Relaxed structures from a DFT study of the 180° domain wall on (10-10) in wurtzite Al0.750Mg0.167Ta0.083N

They can include metastable forms and reference structures, such as a clean host or a free molecule. Learned potentials proposed many of the starting structures, and made any amorphous part.

The alloy with the wall at one place (Al81Mg18N108Ta9), relaxed in r2SCAN+rVV10:
216
Lattice="9.9566 0 0 0 9.5764 0 -0.04 1.5918 24.9279" pbc="T T T"
Al 4.58 2.325 0.943
N 2.69 2.432 0.903
N 7.677 2.405 0.915
N 2.688 8.562 0.899
N 7.582 8.587 0.88
Mg 9.846 8.62 0.932
Al 9.705 2.351 0.953
N 2.775 5.505 1.043
Al 4.633 5.519 1.008
N 7.683 5.502 1.048
Al 9.674 5.51 0.984
Al 4.594 8.653 0.961
Mg 2.09 0.72 1.75
N 5.29 0.718 1.726
Ta 7.276 0.673 1.806
N 0.232 3.933 1.829
Al 2.172 3.941 1.839
N 9.88 0.793 1.878
N 5.216 3.899 1.868
Al 7.063 3.926 1.858
Al 2.161 7.047 1.876
N 5.205 7.088 1.893
Al 7.071 7.087 1.925
N 0.276 6.951 1.958
Al 9.651 3.938 3.649
N 2.74 3.998 3.64
N 7.694 4.006 3.648
N 2.328 0.633 3.746
N 7.536 0.609 3.747
Al 0.221 0.711 3.699
Mg 4.49 0.696 3.72
Al 4.602 3.952 3.691
N 2.704 7.075 3.729
Al 4.6 7.088 3.714
N 7.704 7.077 3.705
Al 9.61 7.065 3.706
N 9.856 2.34 4.527
Al 2.134 5.484 4.541
N 5.215 8.575 4.541
N 0.221 5.484 4.642
N 5.211 5.5 4.62
Al 7.089 5.548 4.613
N 0.176 8.614 4.648
Al 2.101 8.624 4.596
Al 7.028 8.585 4.647
Ta 7.3 2.325 4.652
Mg 2.085 2.389 4.665
N 5.312 2.464 4.67
N 2.748 5.447 6.406
Al 9.589 5.441 6.436
Al 4.683 5.45 6.445
N 7.681 5.481 6.439
Mg 4.689 8.697 6.442
Al 9.562 8.704 6.432
Al 4.612 2.325 6.51
N 7.628 2.328 6.548
Mg 9.719 2.322 6.535
N 2.594 8.675 6.459
N 7.649 8.653 6.485
N 2.713 2.294 6.587
Al 7.056 0.705 7.343
N 5.255 0.808 7.314
Al 7.055 7.047 7.307
N 0.223 0.558 7.409
Al 2.105 0.728 7.417
Al 2.141 3.849 7.436
N 5.209 3.922 7.392
Al 7.082 3.926 7.416
N 0.194 7.074 7.392
Ta 2.173 7.065 7.371
N 0.275 4.06 7.453
N 5.191 6.955 7.46
N 2.54 0.674 9.248
N 7.711 0.749 9.188
Al 9.741 0.741 9.187
Mg 4.577 0.776 9.181
N 2.767 3.839 9.166
Al 4.613 3.873 9.215
N 7.692 3.908 9.202
Al 9.627 3.925 9.215
Al 4.654 7.024 9.233
N 7.69 7.036 9.171
N 2.75 7.202 9.21
Al 9.637 7.03 9.256
N 0.231 2.333 9.988
Al 2.126 2.332 10.102
Al 7.081 5.408 10.098
Ta 7.233 8.695 10.103
N 5.251 2.397 10.163
Al 7.09 2.375 10.155
Mg 2.169 5.434 10.231
N 0.101 5.506 10.18
N 5.194 5.498 10.168
N 5.328 8.577 10.206
N 0.1 8.652 10.175
Al 2.092 8.728 10.164
N 7.62 2.284 11.949
N 2.719 2.431 11.879
Al 4.595 2.383 11.911
N 7.698 5.455 11.944
N 2.718 8.574 11.902
Mg 9.689 2.304 11.97
Al 4.581 5.399 11.982
Al 9.708 5.457 12.002
Al 4.553 8.725 11.981
N 7.713 8.72 12.047
Al 9.756 8.699 12.055
N 2.752 5.514 12.175
N 5.277 3.898 12.775
Al 7.067 0.83 12.882
Al 7.105 3.8 12.894
Al 2.131 3.883 12.949
Ta 7.171 7.027 12.91
N 0.162 7.08 12.933
Al 2.152 7.092 12.917
N 5.256 7.13 12.879
Mg 2.191 10.331 12.918
N 5.168 10.276 12.901
N 0.23 4 12.971
N 0.157 10.179 12.986
N 2.633 3.726 14.705
Mg 4.62 3.866 14.705
N 7.705 3.875 14.709
Al 4.548 7.076 14.74
N 2.711 7.264 14.703
N 7.694 10.322 14.729
Al 9.698 10.307 14.736
Al 4.578 10.352 14.743
Al 9.672 3.922 14.768
N 7.76 7.023 14.782
Al 9.785 7.029 14.813
N 2.753 10.275 14.919
N 5.234 5.615 15.494
Al 7.128 2.373 15.635
Mg 2.281 5.443 15.645
N 5.287 8.695 15.6
N 5.289 2.171 15.712
N 0.164 2.273 15.673
Al 2.143 2.29 15.659
Al 7.064 5.36 15.709
N 0.154 5.485 15.688
N 0.095 8.698 15.706
Al 2.14 8.733 15.659
Ta 7.238 8.703 15.673
Al 0.341 2.381 17.547
Mg 5.11 5.426 17.509
N 7.193 5.373 17.512
N 2.23 2.29 17.588
Al 5.2 2.293 17.557
N 7.236 2.314 17.579
Al 0.359 5.484 17.556
Al 0.371 8.628 17.599
N 2.287 8.714 17.569
Al 5.122 8.739 17.55
N 7.152 8.762 17.61
N 2.3 5.464 17.703
N 9.665 3.893 18.345
N 9.825 7.091 18.375
N 4.678 7.223 18.45
N 4.684 3.725 18.531
Al 2.81 3.866 18.527
Al 7.82 3.974 18.461
Mg 7.832 6.95 18.499
Al 2.713 7.076 18.479
Al 2.782 10.318 18.473
N 4.734 10.28 18.501
Ta 7.783 10.343 18.545
N 9.715 10.291 18.485
Al 5.271 3.811 20.283
Mg 0.291 3.908 20.314
N 2.331 3.858 20.331
N 7.199 3.886 20.311
Mg 0.37 7.08 20.334
Ta 5.107 7.111 20.337
N 2.249 10.308 20.3
N 2.515 7.119 20.356
Al 0.352 10.313 20.433
N 7.145 10.316 20.389
Al 5.203 10.352 20.368
N 7.079 7.123 20.476
N 4.692 5.416 21.126
Al 2.74 5.425 21.219
Al 7.809 5.46 21.234
N 9.66 8.779 21.239
N 9.639 2.223 21.284
Al 2.796 2.335 21.265
N 4.724 2.294 21.294
Al 7.804 2.375 21.308
N 9.614 5.517 21.342
Al 2.736 8.743 21.262
Al 7.832 8.701 21.251
N 4.694 8.792 21.327
N 2.202 5.408 23.003
Al 0.285 8.742 23.041
N 2.161 8.792 23
N 7.194 8.81 23.017
Al 0.314 2.299 23.066
N 2.202 2.297 23.076
Al 5.261 2.305 23.14
N 7.177 2.326 23.105
Mg 5.159 5.436 23.122
N 7.257 5.436 23.07
Al 0.298 5.477 23.056
Al 5.266 8.798 23.161
Al 7.808 3.878 23.94
Al 7.84 10.343 23.926
N 9.674 10.3 23.865
N 4.664 3.78 24.029
Al 2.761 3.892 23.958
N 9.697 3.893 23.985
Mg 2.657 7.111 23.978
Ta 7.455 7.103 24.01
N 9.587 7.132 23.981
Al 2.741 10.283 23.958
N 4.692 10.309 23.989
N 5.194 7.218 24.128
